Relaxed structures: Cmcm YGe(001) on Fd-3m ZrMo2(100)

5 cells of YGe(001) on 4 of ZrMo2(100), with [010] along [011]; the film is strained by +0.4% and +0.4% in the plane and −0.1% along its normal. The learned potential PET-MAD placed the film on the substrate, for up to three pairs of terminations. DFT then relaxed up to 6 Å on each side of the interface, with the rest of the substrate held and the rest of the film rigid, and the same atoms of each slab alone.

The interface (30 Ge, 56 Mo, 30 Y and 28 Zr atoms), relaxed in r2SCAN+rVV10:
144
Lattice="-10.7296 0 0 -5.3648 -10.7296 0 0 0 38.4" pbc="T T F"
Zr -10.685 -8.043 7.308
Zr -5.321 -8.043 7.308
Zr -10.685 -2.678 7.308
Zr -5.321 -2.678 7.308
Mo -13.405 -9.482 8.075
Mo -8.04 -9.482 8.075
Mo -13.393 -6.612 8.075
Mo -8.028 -6.612 8.075
Mo -8.04 -4.118 8.075
Mo -2.675 -4.118 8.075
Mo -8.028 -1.247 8.075
Mo -2.663 -1.247 8.075
Zr -10.716 -5.365 8.96
Zr -5.351 -5.365 8.96
Zr -10.716 0 8.96
Zr -5.351 0 8.96
Mo -14.745 -8.048 9.892
Mo -12.063 -8.048 9.88
Mo -9.38 -8.048 9.892
Mo -6.698 -8.048 9.88
Mo -12.063 -2.683 9.88
Mo -9.38 -2.683 9.892
Mo -6.698 -2.683 9.88
Mo -4.015 -2.683 9.892
Zr -13.407 -5.364 10.82
Zr -8.042 -5.364 10.82
Zr -8.042 0 10.82
Zr -2.677 0 10.82
Mo -10.729 -6.704 11.749
Mo -5.364 -6.704 11.749
Mo -10.729 -1.34 11.749
Mo -5.364 -1.34 11.749
Mo -10.729 -9.397 11.75
Mo -5.364 -9.397 11.75
Mo -10.729 -4.032 11.75
Mo -5.364 -4.032 11.75
Zr -13.412 -8.047 12.7
Zr -8.047 -8.047 12.7
Zr -8.047 -2.682 12.7
Zr -2.682 -2.682 12.7
Mo -12.071 -5.365 13.648
Mo -9.388 -5.365 13.648
Mo -6.706 -5.365 13.648
Mo -4.024 -5.365 13.648
Mo -9.388 0 13.648
Mo -6.706 0 13.648
Mo -4.024 0 13.648
Mo -1.341 0 13.648
Zr -10.735 -8.046 14.565
Zr -5.366 -8.048 14.592
Zr -10.724 -2.673 14.593
Zr -5.358 -2.692 14.591
Mo -8.041 -9.39 15.509
Mo -8.042 -6.7 15.511
Mo -8.043 -3.978 15.528
Mo -2.679 -1.383 15.524
Mo -13.418 -9.379 15.557
Mo -13.421 -6.72 15.554
Mo -2.672 -4.053 15.552
Mo -8.036 -1.313 15.553
Zr -10.73 -10.713 16.418
Zr -10.731 -5.381 16.419
Zr -16.086 -10.722 16.502
Zr -5.357 -5.367 16.503
Mo -9.363 -8.046 17.405
Mo -12.064 -8.047 17.463
Mo -6.769 -8.049 17.452
Mo -4.048 -8.044 17.502
Mo -12.056 -2.73 17.463
Mo -4.008 -2.739 17.466
Mo -9.378 -2.626 17.468
Mo -6.687 -2.636 17.466
Zr -8.008 -5.271 18.184
Zr -2.643 -0.098 18.178
Zr -13.418 -10.626 18.377
Zr -13.419 -5.468 18.376
Mo -10.592 -4.301 19.108
Mo -5.235 -1.067 19.106
Mo -10.597 -9.401 19.265
Mo -5.501 -9.327 19.346
Mo -10.604 -6.695 19.264
Mo -5.509 -6.774 19.351
Mo -5.422 -4.054 19.381
Mo -10.781 -1.321 19.376
Y -2.476 -3.059 20.6
Y -7.842 -2.314 20.6
Y -13.265 -8.047 20.742
Ge -14.861 -10.534 21.038
Ge -4.133 -5.569 21.038
Y -7.969 -10.051 21.143
Y -7.977 -6.045 21.15
Ge -10.316 -8.05 21.439
Ge -10.39 -3.552 21.406
Ge -5.027 -1.824 21.4
Y -5.388 -8.049 22.889
Y -10.905 -10.263 23.148
Ge -13.821 -10.186 23.222
Ge -8.433 -8.05 23.249
Ge -3.086 -5.906 23.218
Y -10.904 -5.84 23.154
Y -5.483 -3.882 23.174
Ge -8.48 -3.791 23.162
Ge -3.115 -1.576 23.159
Y -10.849 -1.486 23.17
Y -7.884 -10.191 25.148
Ge -15.669 -10.139 25.112
Ge -4.941 -5.964 25.11
Y -7.882 -5.911 25.147
Ge -10.272 -8.051 25.151
Y -13.229 -8.049 25.156
Ge -10.274 -3.729 25.151
Y -2.509 -3.736 25.16
Y -7.874 -1.634 25.159
Ge -4.911 -1.642 25.15
Ge -13.806 -10.194 27.11
Y -10.833 -10.194 27.122
Ge -8.441 -8.048 27.11
Y -5.468 -8.048 27.122
Y -10.833 -5.902 27.122
Ge -3.076 -5.902 27.11
Ge -8.441 -3.756 27.11
Y -5.468 -3.756 27.122
Y -10.833 -1.61 27.122
Ge -3.076 -1.61 27.11
Ge -15.629 -10.191 29.121
Y -7.883 -10.195 29.141
Y -13.248 -8.049 29.141
Ge -10.264 -8.046 29.121
Y -7.883 -5.903 29.141
Ge -4.899 -5.9 29.121
Ge -10.264 -3.754 29.121
Y -2.519 -3.757 29.141
Y -7.883 -1.611 29.141
Ge -4.899 -1.608 29.121
Ge -14.047 -10.194 31.139
Y -10.784 -10.192 31.078
Ge -8.683 -8.048 31.139
Y -5.419 -8.046 31.078
Y -10.784 -5.9 31.078
Ge -3.318 -5.902 31.139
Ge -8.683 -3.756 31.139
Y -5.419 -3.754 31.078
Y -10.784 -1.608 31.078
Ge -3.318 -1.61 31.139

The strained slab of Cmcm YGe(001) alone (30 Ge and 30 Y atoms), relaxed in r2SCAN+rVV10:
60
Lattice="-10.7296 0 0 -5.3648 -10.7296 0 0 0 23.04" pbc="T T F"
Ge -15.397 -10.206 6.485
Ge -10.032 -8.06 6.485
Ge -4.667 -5.914 6.485
Ge -10.032 -3.768 6.485
Ge -4.667 -1.622 6.485
Y -7.921 -10.199 6.586
Y -13.286 -8.053 6.586
Y -7.921 -5.907 6.586
Y -2.556 -3.761 6.586
Y -7.921 -1.615 6.586
Ge -13.864 -10.193 8.519
Y -10.851 -10.198 8.504
Y -5.487 -8.052 8.504
Ge -8.499 -8.047 8.519
Y -10.851 -5.906 8.504
Ge -3.135 -5.901 8.519
Ge -8.499 -3.756 8.519
Y -5.487 -3.76 8.504
Y -10.852 -1.614 8.504
Ge -3.135 -1.609 8.519
Ge -15.689 -10.204 10.536
Y -7.9 -10.202 10.528
Y -13.265 -8.056 10.528
Ge -10.324 -8.059 10.536
Y -7.9 -5.91 10.528
Ge -4.959 -5.913 10.536
Ge -10.324 -3.767 10.536
Y -2.535 -3.764 10.528
Y -7.9 -1.619 10.528
Ge -4.959 -1.621 10.536
Ge -13.833 -10.197 12.486
Y -10.859 -10.197 12.498
Ge -8.468 -8.051 12.486
Y -5.494 -8.051 12.498
Y -10.859 -5.905 12.498
Ge -3.103 -5.905 12.486
Ge -8.468 -3.76 12.486
Y -5.494 -3.76 12.498
Y -10.859 -1.614 12.498
Ge -3.103 -1.614 12.486
Ge -15.655 -10.195 14.498
Y -7.91 -10.199 14.518
Y -13.275 -8.053 14.518
Ge -10.29 -8.049 14.498
Y -7.91 -5.907 14.518
Ge -4.926 -5.903 14.498
Ge -10.29 -3.757 14.498
Y -2.545 -3.761 14.518
Y -7.91 -1.615 14.518
Ge -4.926 -1.612 14.498
Ge -14.074 -10.197 16.516
Y -10.811 -10.196 16.455
Ge -8.709 -8.052 16.516
Y -5.446 -8.05 16.455
Y -10.811 -5.904 16.455
Ge -3.344 -5.906 16.516
Ge -8.709 -3.76 16.516
Y -5.446 -3.758 16.455
Y -10.811 -1.612 16.455
Ge -3.344 -1.614 16.516

The interface (30 Ge, 56 Mo, 30 Y and 28 Zr atoms), relaxed in r2SCAN+rVV10:
144
Lattice="-10.7296 0 0 -5.3648 -10.7296 0 0 0 38.4" pbc="T T F"
Mo -13.411 -9.573 7.356
Mo -8.046 -9.573 7.356
Mo -13.405 -6.546 7.358
Mo -8.04 -6.546 7.358
Mo -8.046 -4.209 7.356
Mo -2.682 -4.209 7.356
Mo -8.04 -1.181 7.358
Mo -2.675 -1.181 7.358
Zr -10.724 -5.364 8.176
Zr -5.359 -5.364 8.176
Zr -10.724 0.001 8.176
Zr -5.359 0.001 8.176
Mo -14.744 -8.044 9.049
Mo -12.062 -8.047 9.05
Mo -9.379 -8.044 9.049
Mo -6.697 -8.047 9.05
Mo -12.062 -2.682 9.05
Mo -9.379 -2.679 9.049
Mo -6.697 -2.682 9.05
Mo -4.015 -2.679 9.049
Zr -13.406 -10.728 10.05
Zr -8.041 -10.728 10.05
Zr -13.406 -5.364 10.05
Zr -8.041 -5.364 10.05
Mo -10.725 -9.388 10.932
Mo -5.361 -9.388 10.932
Mo -10.725 -6.71 10.938
Mo -5.36 -6.71 10.938
Mo -10.725 -4.024 10.932
Mo -5.361 -4.024 10.932
Mo -10.725 -1.345 10.938
Mo -5.36 -1.345 10.938
Zr -13.41 -8.047 11.895
Zr -8.045 -8.047 11.895
Zr -8.045 -2.682 11.895
Zr -2.68 -2.682 11.895
Mo -12.071 -5.365 12.845
Mo -9.388 -5.365 12.845
Mo -6.706 -5.365 12.845
Mo -4.024 -5.365 12.845
Mo -9.388 0 12.845
Mo -6.706 0 12.845
Mo -4.024 0 12.845
Mo -1.341 0 12.845
Zr -10.73 -8.047 13.793
Zr -5.365 -8.047 13.793
Zr -10.73 -2.682 13.793
Zr -5.365 -2.682 13.793
Mo -13.415 -9.381 14.728
Mo -8.037 -9.401 14.74
Mo -13.42 -6.715 14.733
Mo -8.042 -6.696 14.738
Mo -8.036 -4.015 14.739
Mo -2.697 -4.042 14.728
Mo -2.672 -1.351 14.741
Mo -8.063 -1.327 14.728
Zr -10.727 -5.362 15.68
Zr -5.39 -5.355 15.682
Zr -5.358 -0.005 15.68
Zr -0.021 -0.012 15.682
Mo -12.062 -8.052 16.601
Mo -6.684 -8.05 16.64
Mo -9.329 -8.045 16.586
Mo -12.057 -2.724 16.61
Mo -6.696 -2.655 16.608
Mo -4.013 -2.741 16.612
Mo -9.38 -2.618 16.615
Mo -4.052 -8.045 16.656
Zr -13.448 -10.65 17.521
Zr -2.727 -5.447 17.524
Zr -8.05 -5.247 17.597
Zr -2.679 -0.124 17.599
Mo -10.732 -4.057 18.397
Mo -5.363 -1.321 18.405
Mo -5.406 -9.54 18.474
Mo -10.622 -9.408 18.463
Mo -10.629 -6.698 18.471
Mo -5.413 -6.56 18.477
Mo -5.382 -4.075 18.646
Mo -10.745 -1.296 18.654
Zr -7.979 -8.053 19.245
Zr -13.319 -8.053 19.326
Zr -2.561 -3.037 19.31
Zr -7.926 -2.334 19.306
Ge -12.172 -10.531 20.235
Ge -12.174 -5.573 20.235
Ge -5.625 -8.052 20.665
Ge -6.708 -4.083 20.945
Ge -1.327 -1.319 20.972
Y -14.917 -10.519 21.135
Y -4.19 -5.582 21.141
Y -10.384 -8.05 21.236
Y -9.758 -3.907 21.198
Y -4.385 -1.455 21.203
Y -7.332 -10.05 23.01
Y -7.333 -6.052 23.006
Y -1.968 -3.713 23.038
Y -7.328 -1.661 23.029
Ge -4.903 -8.049 23.075
Ge -4.995 -3.674 23.149
Ge -10.403 -10.181 23.209
Y -12.752 -8.052 23.21
Ge -10.401 -5.915 23.206
Ge -10.366 -1.688 23.151
Y -15.12 -10.217 25.093
Ge -12.182 -10.231 25.099
Y -9.768 -8.051 25.136
Ge -6.825 -8.054 25.105
Ge -12.178 -5.875 25.101
Y -4.392 -5.885 25.09
Y -9.757 -3.784 25.123
Ge -6.8 -3.8 25.06
Y -4.391 -1.59 25.127
Ge -1.438 -1.576 25.064
Ge -10.321 -10.195 27.079
Y -7.348 -10.195 27.091
Y -12.713 -8.049 27.091
Ge -4.957 -8.049 27.079
Ge -10.321 -5.903 27.079
Y -7.348 -5.903 27.091
Ge -4.957 -3.757 27.079
Y -1.983 -3.757 27.091
Ge -10.321 -1.611 27.079
Y -7.348 -1.611 27.091
Y -15.128 -10.196 29.11
Ge -12.144 -10.193 29.09
Y -9.764 -8.05 29.11
Ge -6.779 -8.047 29.09
Ge -12.144 -5.901 29.09
Y -4.399 -5.904 29.11
Y -9.764 -3.758 29.11
Ge -6.779 -3.755 29.09
Y -4.399 -1.612 29.11
Ge -1.414 -1.609 29.09
Y -7.299 -10.193 31.048
Y -12.664 -8.047 31.048
Y -7.299 -5.901 31.048
Y -1.935 -3.755 31.048
Y -7.299 -1.609 31.048
Ge -10.563 -10.195 31.109
Ge -5.198 -8.049 31.109
Ge -10.563 -5.903 31.109
Ge -5.198 -3.757 31.109
Ge -10.563 -1.611 31.109
